Relaxed structures from a DFT study of these cases:
- H2 adsorbed on a full inhibitor layer of methanethiol (bound by MeSH → CH3S* + ½ H2; 7.8 per nm²) on bare Mo(110)
- the reaction CH3S* + H2 → MeSH + H* at a full inhibitor layer of methanethiol (bound by MeSH → CH3S* + ½ H2; 7.8 per nm²) on bare Mo(110)

They can include metastable forms and reference structures, such as a clean host or a free molecule. Learned potentials proposed many of the starting structures, and made any amorphous part.

A slab (C12H38Mo88S12), relaxed in r2SCAN+rVV10 with the first 44 atoms held:
150
Lattice="12.9631 0 0 -6.1003 11.8623 0 0 0 27.5" pbc="T T F"
Mo 6.482 0 6
Mo 9.15 0.539 6
Mo 11.819 1.078 6
Mo 1.525 1.618 6
Mo 4.194 2.157 6
Mo 6.863 2.696 6
Mo 9.532 3.235 6
Mo -0.762 3.774 6
Mo 1.906 4.314 6
Mo 4.575 4.853 6
Mo 7.244 5.392 6
Mo -3.05 5.931 6
Mo -0.381 6.47 6
Mo 2.288 7.01 6
Mo 4.957 7.549 6
Mo 7.625 8.088 6
Mo -2.669 8.627 6
Mo 0 9.166 6
Mo 2.669 9.706 6
Mo 5.338 10.245 6
Mo -4.957 10.784 6
Mo -2.288 11.323 6
Mo 0 0 8.223
Mo 2.669 0.539 8.223
Mo 5.338 1.078 8.223
Mo 8.007 1.618 8.223
Mo 10.676 2.157 8.223
Mo 0.381 2.696 8.223
Mo 3.05 3.235 8.223
Mo 5.719 3.774 8.223
Mo 8.388 4.314 8.223
Mo -1.906 4.853 8.223
Mo 0.763 5.392 8.223
Mo 3.431 5.931 8.223
Mo 6.1 6.47 8.223
Mo 8.769 7.01 8.223
Mo -1.525 7.549 8.223
Mo 1.144 8.088 8.223
Mo 3.813 8.627 8.223
Mo 6.482 9.166 8.223
Mo -3.813 9.706 8.223
Mo -1.144 10.245 8.223
Mo 1.525 10.784 8.223
Mo 4.194 11.323 8.223
Mo 11.836 1.055 10.416
Mo 1.529 1.61 10.436
Mo 4.186 2.152 10.442
Mo 9.518 3.242 10.393
Mo 1.87 4.316 10.443
Mo 4.609 4.837 10.419
Mo 2.304 6.986 10.416
Mo 4.961 7.541 10.436
Mo 7.617 8.084 10.442
Mo -0.014 9.173 10.393
Mo 5.302 10.247 10.442
Mo -4.923 10.769 10.42
Mo 6.526 0.004 10.474
Mo 9.155 0.543 10.532
Mo 6.86 2.656 10.455
Mo -0.756 3.764 10.496
Mo 7.232 5.432 10.451
Mo -3.006 5.936 10.474
Mo -0.377 6.474 10.532
Mo -2.672 8.588 10.456
Mo 2.675 9.695 10.496
Mo -2.3 11.363 10.451
Mo 0.008 0.018 12.513
Mo 3.042 3.219 12.528
Mo 8.315 4.325 12.475
Mo 3.44 5.948 12.513
Mo 6.473 9.151 12.528
Mo -1.217 10.257 12.476
Mo 5.684 3.83 12.632
Mo -3.848 9.762 12.633
Mo 8.055 1.708 12.729
Mo 10.72 2.133 12.654
Mo 0.371 2.726 12.661
Mo -2.001 4.838 12.693
Mo -1.477 7.639 12.729
Mo 1.188 8.063 12.654
Mo 3.803 8.656 12.661
Mo 1.431 10.769 12.693
Mo 2.654 0.492 12.777
Mo 5.367 1.131 12.759
Mo 0.783 5.307 12.793
Mo 6.086 6.423 12.777
Mo 8.798 7.062 12.76
Mo 4.213 11.238 12.793
S 11.678 0.706 14.339
S 9.397 3.243 14.315
S 2.148 6.637 14.34
S -0.134 9.174 14.314
S 3.81 1.938 14.381
S 7.238 7.869 14.382
S 7.017 0.481 14.471
S -2.515 6.413 14.471
S 0.112 3.947 14.781
S 5.368 5.033 14.755
S 3.542 9.878 14.78
S -4.167 10.966 14.756
H 2.404 4.033 15.643
H 7.661 5.175 15.552
H 5.834 9.959 15.64
H -1.872 11.105 15.551
C 6.745 4.734 15.94
C -2.79 10.67 15.942
C 1.446 3.675 16.017
H 6.877 3.656 16.026
H -2.663 9.593 16.038
C 4.873 9.618 16.022
C 11.938 0.844 16.145
C 9.805 3.305 16.11
C 2.402 6.772 16.148
C 0.271 9.236 16.11
C 7.514 0.686 16.23
C 4.135 1.927 16.192
H 1.5 2.601 16.188
H 10.831 3.665 16.18
C -2.024 6.619 16.231
C 7.559 7.856 16.194
H 4.916 8.548 16.218
H 1.298 9.595 16.181
H 8.538 0.316 16.296
H -0.999 6.251 16.301
H 12.764 0.175 16.386
H 4.972 1.261 16.381
H -0.761 1.878 16.357
H 3.232 6.108 16.389
H 8.393 7.189 16.385
H 2.657 7.807 16.364
H 7.454 1.735 16.509
H 9.713 2.308 16.529
H 4.38 2.951 16.472
H -2.085 7.67 16.509
H 0.176 8.239 16.529
H 7.805 8.88 16.475
H 9.108 3.984 16.596
H -0.425 9.917 16.594
H 11.032 0.553 16.672
H 3.248 1.584 16.716
H 1.495 6.471 16.669
H 6.668 7.515 16.715
H 6.864 0.084 16.864
H 1.182 4.18 16.948
H 6.491 5.155 16.915
H -2.675 6.019 16.864
H 4.614 10.145 16.943
H -3.043 11.102 16.913
H 1.232 1.348 18.456
H 1.478 0.802 18.895

A slab (C12H38Mo88S12), relaxed in r2SCAN+rVV10 with the first 44 atoms held:
150
Lattice="12.9631 0 0 -6.1003 11.8623 0 0 0 27.5" pbc="T T F"
Mo 6.482 0 6
Mo 9.15 0.539 6
Mo 11.819 1.078 6
Mo 1.525 1.618 6
Mo 4.194 2.157 6
Mo 6.863 2.696 6
Mo 9.532 3.235 6
Mo -0.762 3.774 6
Mo 1.906 4.314 6
Mo 4.575 4.853 6
Mo 7.244 5.392 6
Mo -3.05 5.931 6
Mo -0.381 6.47 6
Mo 2.288 7.01 6
Mo 4.957 7.549 6
Mo 7.625 8.088 6
Mo -2.669 8.627 6
Mo 0 9.166 6
Mo 2.669 9.706 6
Mo 5.338 10.245 6
Mo -4.957 10.784 6
Mo -2.288 11.323 6
Mo 0 0 8.223
Mo 2.669 0.539 8.223
Mo 5.338 1.078 8.223
Mo 8.007 1.618 8.223
Mo 10.676 2.157 8.223
Mo 0.381 2.696 8.223
Mo 3.05 3.235 8.223
Mo 5.719 3.774 8.223
Mo 8.388 4.314 8.223
Mo -1.906 4.853 8.223
Mo 0.763 5.392 8.223
Mo 3.431 5.931 8.223
Mo 6.1 6.47 8.223
Mo 8.769 7.01 8.223
Mo -1.525 7.549 8.223
Mo 1.144 8.088 8.223
Mo 3.813 8.627 8.223
Mo 6.482 9.166 8.223
Mo -3.813 9.706 8.223
Mo -1.144 10.245 8.223
Mo 1.525 10.784 8.223
Mo 4.194 11.323 8.223
Mo 11.82 1.057 10.425
Mo 4.19 2.155 10.433
Mo 9.521 3.26 10.391
Mo 1.872 4.316 10.442
Mo 4.602 4.842 10.42
Mo 7.215 5.42 10.425
Mo 2.294 6.987 10.427
Mo 4.953 7.544 10.436
Mo 7.622 8.073 10.443
Mo -2.654 8.603 10.427
Mo -0.013 9.171 10.396
Mo -4.93 10.77 10.416
Mo -2.287 11.366 10.438
Mo 6.529 0.003 10.469
Mo 9.158 0.547 10.518
Mo 1.512 1.582 10.467
Mo 6.859 2.662 10.455
Mo -0.751 3.768 10.498
Mo -3 5.937 10.469
Mo 2.673 9.691 10.491
Mo 5.321 10.26 10.472
Mo -0.384 6.472 10.55
Mo 3.049 3.228 12.528
Mo 8.332 4.345 12.478
Mo 3.425 5.948 12.517
Mo 6.46 9.112 12.544
Mo -1.206 10.237 12.476
Mo 10.686 2.197 12.624
Mo 0.386 2.705 12.629
Mo 5.677 3.849 12.623
Mo 8.742 7.074 12.577
Mo -3.791 9.714 12.566
Mo 2.702 0.531 12.73
Mo 8.05 1.733 12.699
Mo 1.142 8.092 12.668
Mo 3.791 8.642 12.671
Mo 1.442 10.785 12.686
Mo -6.001 11.784 12.729
Mo 5.375 1.126 12.751
Mo -2.02 4.891 12.774
Mo 0.775 5.303 12.804
Mo 6.084 6.435 12.783
Mo -1.525 7.595 12.768
Mo 4.188 11.238 12.767
S 11.515 0.737 14.294
S 9.454 3.347 14.341
S 2.151 6.679 14.345
S -0.161 9.217 14.341
S 3.83 1.938 14.391
S 7.342 7.82 14.378
S 7.032 0.512 14.462
S -4.467 11.086 14.475
S -2.378 6.419 14.724
S 0.176 3.86 14.754
S 5.387 5.042 14.759
S 3.548 9.886 14.776
H 2.467 4.065 15.625
H 7.67 5.253 15.565
H 5.86 9.932 15.562
H -0.183 6.548 15.767
H 7.008 3.646 15.862
C 6.79 4.711 15.901
C 1.489 3.821 16.04
H -2.77 9.05 15.965
C 4.909 9.608 15.982
C 11.638 0.9 16.099
C 9.812 3.541 16.143
C -1.191 6.394 16.139
C 2.47 6.945 16.132
C 0.21 9.511 16.12
C 7.527 0.791 16.211
C 4.312 1.863 16.169
H 10.895 3.516 16.242
C 7.524 7.753 16.213
H 4.952 8.539 16.177
H 1.243 9.854 16.175
C -4.281 11.628 16.226
H 8.553 0.432 16.292
H 1.526 0.809 16.301
H -0.793 1.828 16.304
H 5.071 2.629 16.311
H 2.704 8.001 16.254
H 4.717 0.873 16.366
H 7.458 1.85 16.443
H 9.427 4.512 16.447
H 3.326 6.319 16.383
H 8.427 7.182 16.426
H 12.184 0.047 16.484
H 10.635 0.927 16.517
H 1.506 2.818 16.467
H -0.487 10.27 16.469
H -3.241 11.496 16.509
H -1.251 5.433 16.647
H 7.633 8.776 16.566
H 9.339 2.742 16.707
H 1.596 6.671 16.718
H 6.646 7.286 16.651
H 0.074 8.588 16.676
H -2.733 9.143 16.705
H 3.452 2.069 16.8
H 1.216 4.527 16.826
H -1.492 7.19 16.819
H 6.882 0.22 16.875
H 6.518 5.002 16.918
H 4.683 10.14 16.91
H -4.914 11.002 16.856

A slab (C12H36Mo88S12), relaxed in r2SCAN+rVV10 with the first 44 atoms held:
148
Lattice="12.9631 0 0 -6.1003 11.8623 0 0 0 27.5" pbc="T T F"
Mo 6.482 0 6
Mo 9.15 0.539 6
Mo 11.819 1.078 6
Mo 1.525 1.618 6
Mo 4.194 2.157 6
Mo 6.863 2.696 6
Mo 9.532 3.235 6
Mo -0.762 3.774 6
Mo 1.906 4.314 6
Mo 4.575 4.853 6
Mo 7.244 5.392 6
Mo -3.05 5.931 6
Mo -0.381 6.47 6
Mo 2.288 7.01 6
Mo 4.957 7.549 6
Mo 7.625 8.088 6
Mo -2.669 8.627 6
Mo 0 9.166 6
Mo 2.669 9.706 6
Mo 5.338 10.245 6
Mo -4.957 10.784 6
Mo -2.288 11.323 6
Mo 0 0 8.223
Mo 2.669 0.539 8.223
Mo 5.338 1.078 8.223
Mo 8.007 1.618 8.223
Mo 10.676 2.157 8.223
Mo 0.381 2.696 8.223
Mo 3.05 3.235 8.223
Mo 5.719 3.774 8.223
Mo 8.388 4.314 8.223
Mo -1.906 4.853 8.223
Mo 0.763 5.392 8.223
Mo 3.431 5.931 8.223
Mo 6.1 6.47 8.223
Mo 8.769 7.01 8.223
Mo -1.525 7.549 8.223
Mo 1.144 8.088 8.223
Mo 3.813 8.627 8.223
Mo 6.482 9.166 8.223
Mo -3.813 9.706 8.223
Mo -1.144 10.245 8.223
Mo 1.525 10.784 8.223
Mo 4.194 11.323 8.223
Mo 11.823 1.056 10.428
Mo 4.19 2.156 10.433
Mo 9.52 3.257 10.391
Mo 1.872 4.317 10.442
Mo 4.603 4.842 10.423
Mo 7.214 5.419 10.426
Mo 2.294 6.988 10.429
Mo 4.953 7.544 10.436
Mo 7.623 8.072 10.442
Mo -2.654 8.602 10.427
Mo -0.014 9.17 10.397
Mo -4.927 10.77 10.417
Mo -2.288 11.366 10.437
Mo 6.527 0.003 10.465
Mo 9.16 0.549 10.517
Mo 1.514 1.583 10.467
Mo 6.858 2.661 10.456
Mo -0.75 3.766 10.497
Mo -3 5.932 10.465
Mo -0.383 6.472 10.55
Mo 2.674 9.692 10.489
Mo 5.322 10.261 10.471
Mo 3.048 3.23 12.528
Mo 8.328 4.341 12.479
Mo 3.426 5.95 12.52
Mo 6.457 9.115 12.54
Mo -1.201 10.235 12.476
Mo 10.685 2.194 12.625
Mo 0.385 2.711 12.633
Mo 5.678 3.847 12.629
Mo 8.741 7.069 12.577
Mo -3.794 9.713 12.57
Mo 2.705 0.532 12.732
Mo 8.047 1.725 12.705
Mo 1.136 8.104 12.672
Mo 3.789 8.644 12.673
Mo 1.456 10.792 12.667
Mo -5.998 11.79 12.728
Mo 5.379 1.122 12.751
Mo -2.019 4.884 12.761
Mo 0.775 5.308 12.803
Mo 6.083 6.434 12.786
Mo -1.535 7.589 12.77
Mo 4.192 11.234 12.77
S 11.52 0.735 14.296
S 9.432 3.324 14.34
S 2.143 6.685 14.343
S -0.215 9.178 14.344
S 3.837 1.943 14.389
S 7.351 7.837 14.366
S 7.026 0.489 14.463
S -4.454 11.077 14.474
S -2.413 6.401 14.7
S 0.161 3.876 14.758
S 5.388 5.05 14.763
S 3.549 9.88 14.785
H 7.677 5.288 15.549
H 2.453 4.069 15.63
H 5.864 9.91 15.564
H -0.245 6.554 15.8
C 6.791 4.779 15.921
H 6.998 3.712 15.961
C 1.478 3.802 16.039
C 4.913 9.583 15.983
C 11.678 0.883 16.101
C 9.81 3.512 16.139
C -1.265 6.43 16.149
C 2.444 6.94 16.133
C 0.142 9.488 16.123
C 7.512 0.797 16.21
C 4.324 1.878 16.165
H 10.895 3.524 16.22
C 7.653 7.832 16.186
H 4.955 8.51 16.163
H 1.142 9.917 16.173
C -4.19 11.545 16.24
H 8.538 0.44 16.302
H -0.771 1.821 16.304
H 5.102 2.627 16.295
H 2.653 8 16.269
H 1.713 0.744 16.366
H 4.704 0.881 16.374
H 7.443 1.86 16.425
H 1.505 2.782 16.423
H 3.313 6.33 16.385
H 8.525 7.204 16.364
H 12.254 0.038 16.46
H 10.684 0.88 16.543
H 9.394 4.464 16.462
H 7.863 8.86 16.473
H -0.613 10.185 16.486
H -3.156 11.312 16.49
H 9.374 2.69 16.7
H -1.355 5.497 16.703
H 1.573 6.637 16.708
H 6.778 7.457 16.709
H 0.098 8.555 16.675
H 3.472 2.115 16.797
H -1.574 7.264 16.779
H 6.863 0.236 16.879
H 1.203 4.474 16.853
H 6.522 5.143 16.915
H 4.693 10.104 16.918
H -4.862 10.958 16.866

A slab (C11H34Mo88S11), relaxed in r2SCAN+rVV10 with the first 44 atoms held:
144
Lattice="12.9631 0 0 -6.1003 11.8623 0 0 0 27.5" pbc="T T F"
Mo 6.482 0 6
Mo 9.15 0.539 6
Mo 11.819 1.078 6
Mo 1.525 1.618 6
Mo 4.194 2.157 6
Mo 6.863 2.696 6
Mo 9.532 3.235 6
Mo -0.762 3.774 6
Mo 1.906 4.314 6
Mo 4.575 4.853 6
Mo 7.244 5.392 6
Mo -3.05 5.931 6
Mo -0.381 6.47 6
Mo 2.288 7.01 6
Mo 4.957 7.549 6
Mo 7.625 8.088 6
Mo -2.669 8.627 6
Mo 0 9.166 6
Mo 2.669 9.706 6
Mo 5.338 10.245 6
Mo -4.957 10.784 6
Mo -2.288 11.323 6
Mo 0 0 8.223
Mo 2.669 0.539 8.223
Mo 5.338 1.078 8.223
Mo 8.007 1.618 8.223
Mo 10.676 2.157 8.223
Mo 0.381 2.696 8.223
Mo 3.05 3.235 8.223
Mo 5.719 3.774 8.223
Mo 8.388 4.314 8.223
Mo -1.906 4.853 8.223
Mo 0.763 5.392 8.223
Mo 3.431 5.931 8.223
Mo 6.1 6.47 8.223
Mo 8.769 7.01 8.223
Mo -1.525 7.549 8.223
Mo 1.144 8.088 8.223
Mo 3.813 8.627 8.223
Mo 6.482 9.166 8.223
Mo -3.813 9.706 8.223
Mo -1.144 10.245 8.223
Mo 1.525 10.784 8.223
Mo 4.194 11.323 8.223
Mo 11.825 1.06 10.418
Mo 1.525 1.605 10.433
Mo 6.879 2.67 10.436
Mo 9.531 3.257 10.408
Mo 4.596 4.83 10.412
Mo 7.217 5.415 10.41
Mo 2.283 6.99 10.429
Mo 4.939 7.556 10.431
Mo 7.61 8.084 10.439
Mo -2.675 8.628 10.445
Mo -0.006 9.192 10.441
Mo -4.954 10.761 10.386
Mo -2.291 11.335 10.436
Mo 6.517 0.015 10.498
Mo 9.158 0.544 10.536
Mo 4.207 2.155 10.464
Mo -0.752 3.76 10.52
Mo 1.884 4.303 10.475
Mo -3.015 5.925 10.454
Mo -0.382 6.468 10.515
Mo 2.664 9.695 10.53
Mo 5.289 10.238 10.464
Mo 8.334 4.356 12.502
Mo 3.449 5.917 12.505
Mo 6.458 9.123 12.544
Mo -6.045 11.845 12.522
Mo 2.623 0.481 12.589
Mo 5.319 1.144 12.643
Mo 3.079 3.205 12.584
Mo 5.703 3.855 12.613
Mo 8.691 7.005 12.553
Mo -3.836 9.729 12.631
Mo -1.199 10.214 12.604
Mo 8.038 1.739 12.708
Mo 10.716 2.136 12.68
Mo 0.388 2.691 12.673
Mo 6.073 6.459 12.669
Mo -1.548 7.523 12.654
Mo 1.086 8.094 12.709
Mo 3.77 8.628 12.707
Mo -1.997 4.897 12.763
Mo 0.793 5.341 12.807
Mo 1.47 10.897 12.805
Mo 4.239 11.263 12.825
H -2.351 9.201 13.685
S 9.529 3.396 14.342
S 2.24 6.741 14.339
S 11.775 0.765 14.353
S 3.718 1.578 14.426
S 7.922 8.448 14.364
S 0.247 9.567 14.386
S 7.155 0.656 14.643
S 5.494 5.139 14.71
S -2.252 6.454 14.726
S 0.349 3.898 14.784
S 3.712 9.863 14.819
H 7.78 5.533 15.467
H 2.683 4.091 15.561
H 6.028 10.018 15.561
H 9.263 0.903 15.798
H -0.104 6.92 15.766
C 6.895 5.066 15.902
H -2.203 11.542 15.877
C 3.527 0.692 16.037
C 1.731 3.786 15.994
C 5.122 9.574 15.964
C 8.255 0.672 16.125
C 9.939 3.622 16.121
H 7.098 4.021 16.136
C -1.041 6.498 16.114
C 2.559 6.929 16.134
H 5.268 8.497 16.065
C -4.502 8.839 16.087
C 12.035 0.931 16.162
H 11.024 3.572 16.192
H -3.456 8.545 16.164
C 0.227 9.704 16.206
H -4.614 9.912 16.241
H 2.472 0.663 16.306
H -0.522 1.927 16.333
H 1.801 2.754 16.33
H 2.85 7.967 16.288
H 9.584 4.609 16.406
H 3.383 6.255 16.364
H 0.014 10.747 16.438
H 12.753 0.166 16.452
H -0.873 5.492 16.495
H -0.563 9.061 16.584
H 1.2 9.41 16.599
H 2.141 11.55 16.588
H 11.095 0.791 16.695
H 9.459 2.848 16.712
H 1.668 6.678 16.705
H 4.107 1.213 16.799
H 7.869 1.424 16.813
H 1.475 4.421 16.844
H 6.595 5.599 16.807
H 7.847 8.275 16.79
H -1.48 7.12 16.896
H 4.873 10.012 16.934

A slab (C11H34Mo88S11), relaxed in r2SCAN+rVV10 with the first 44 atoms held:
144
Lattice="12.9631 0 0 -6.1003 11.8623 0 0 0 27.5" pbc="T T F"
Mo 6.482 0 6
Mo 9.15 0.539 6
Mo 11.819 1.078 6
Mo 1.525 1.618 6
Mo 4.194 2.157 6
Mo 6.863 2.696 6
Mo 9.532 3.235 6
Mo -0.762 3.774 6
Mo 1.906 4.314 6
Mo 4.575 4.853 6
Mo 7.244 5.392 6
Mo -3.05 5.931 6
Mo -0.381 6.47 6
Mo 2.288 7.01 6
Mo 4.956 7.549 6
Mo 7.625 8.088 6
Mo -2.669 8.627 6
Mo 0 9.166 6
Mo 2.669 9.706 6
Mo 5.338 10.245 6
Mo -4.956 10.784 6
Mo -2.288 11.323 6
Mo 0 0 8.223
Mo 2.669 0.539 8.223
Mo 5.338 1.078 8.223
Mo 8.007 1.618 8.223
Mo 10.676 2.157 8.223
Mo 0.381 2.696 8.223
Mo 3.05 3.235 8.223
Mo 5.719 3.774 8.223
Mo 8.388 4.314 8.223
Mo -1.906 4.853 8.223
Mo 0.763 5.392 8.223
Mo 3.431 5.931 8.223
Mo 6.1 6.47 8.223
Mo 8.769 7.01 8.223
Mo -1.525 7.549 8.223
Mo 1.144 8.088 8.223
Mo 3.813 8.627 8.223
Mo 6.482 9.166 8.223
Mo -3.813 9.706 8.223
Mo -1.144 10.245 8.223
Mo 1.525 10.784 8.223
Mo 4.194 11.323 8.223
Mo 11.836 1.054 10.419
Mo 1.533 1.605 10.428
Mo 4.194 2.169 10.435
Mo 9.528 3.245 10.412
Mo 4.599 4.832 10.412
Mo 7.219 5.416 10.407
Mo 2.288 6.989 10.43
Mo 4.941 7.552 10.425
Mo 7.617 8.078 10.446
Mo -0.027 9.171 10.412
Mo -4.939 10.759 10.405
Mo -2.286 11.363 10.428
Mo 6.518 0.011 10.472
Mo 9.169 0.55 10.521
Mo 6.862 2.653 10.466
Mo -0.754 3.764 10.504
Mo 1.882 4.314 10.463
Mo -3.008 5.932 10.481
Mo -2.67 8.611 10.453
Mo 2.665 9.698 10.513
Mo 5.304 10.234 10.471
Mo -0.386 6.478 10.556
Mo 8.311 4.362 12.491
Mo 3.436 5.927 12.507
Mo -1.218 10.225 12.51
Mo 0.029 0.004 12.582
Mo 2.649 0.499 12.601
Mo 0.41 2.718 12.631
Mo 3.09 3.209 12.567
Mo 5.696 3.845 12.628
Mo 8.7 7.037 12.582
Mo 6.435 9.11 12.551
Mo -3.815 9.715 12.621
Mo 1.495 10.813 12.629
Mo 8.057 1.714 12.74
Mo 10.764 2.091 12.666
Mo 6.072 6.462 12.652
Mo 1.092 8.13 12.696
Mo 3.762 8.629 12.713
Mo 5.366 1.104 12.758
Mo -2.015 4.865 12.755
Mo 0.805 5.321 12.804
Mo -1.547 7.547 12.807
Mo 4.213 11.23 12.814
H -4.512 11.283 13.726
S 9.42 3.247 14.282
S 2.201 6.749 14.335
S 11.65 0.678 14.379
S 3.694 1.66 14.437
S 7.922 8.486 14.383
S -0.321 9.109 14.381
S 6.95 0.518 14.488
S 5.488 5.187 14.709
S -2.389 6.318 14.745
S 0.245 3.865 14.769
S 3.592 9.875 14.825
H 7.823 5.478 15.388
H 2.55 4.08 15.622
H 5.911 9.932 15.583
H -0.205 6.452 15.822
C 6.88 5.312 15.909
H -2.249 11.644 15.92
C 3.386 0.762 16.024
C 1.586 3.775 16.029
H 5.114 8.409 15.997
C 4.991 9.493 15.962
H 2.309 0.647 16.141
H 6.758 2.262 16.148
C 9.76 3.331 16.082
C 2.508 6.938 16.13
C -4.452 8.953 16.076
C 11.84 0.782 16.197
C 6.904 1.184 16.204
H 10.84 3.416 16.183
C -1.225 6.339 16.175
H -3.412 8.638 16.151
C 0.039 9.416 16.155
H -4.536 10.034 16.177
H 0.854 10.139 16.181
H 3.399 6.349 16.348
H 2.676 7.998 16.312
H -0.743 1.777 16.422
H 1.647 2.747 16.382
H 12.556 0.02 16.499
H 9.266 4.217 16.474
H 6.921 4.399 16.505
H 9.382 2.43 16.557
H 6.673 6.159 16.566
H 0.334 8.492 16.641
H -0.864 9.819 16.614
H 10.875 0.607 16.671
H 6.082 0.71 16.738
H 7.848 0.934 16.688
H -1.322 5.405 16.728
H 1.652 6.572 16.693
H -1.514 7.175 16.814
H 7.898 8.442 16.82
H 3.808 1.326 16.856
H 1.299 4.418 16.863
H 4.755 9.879 16.957
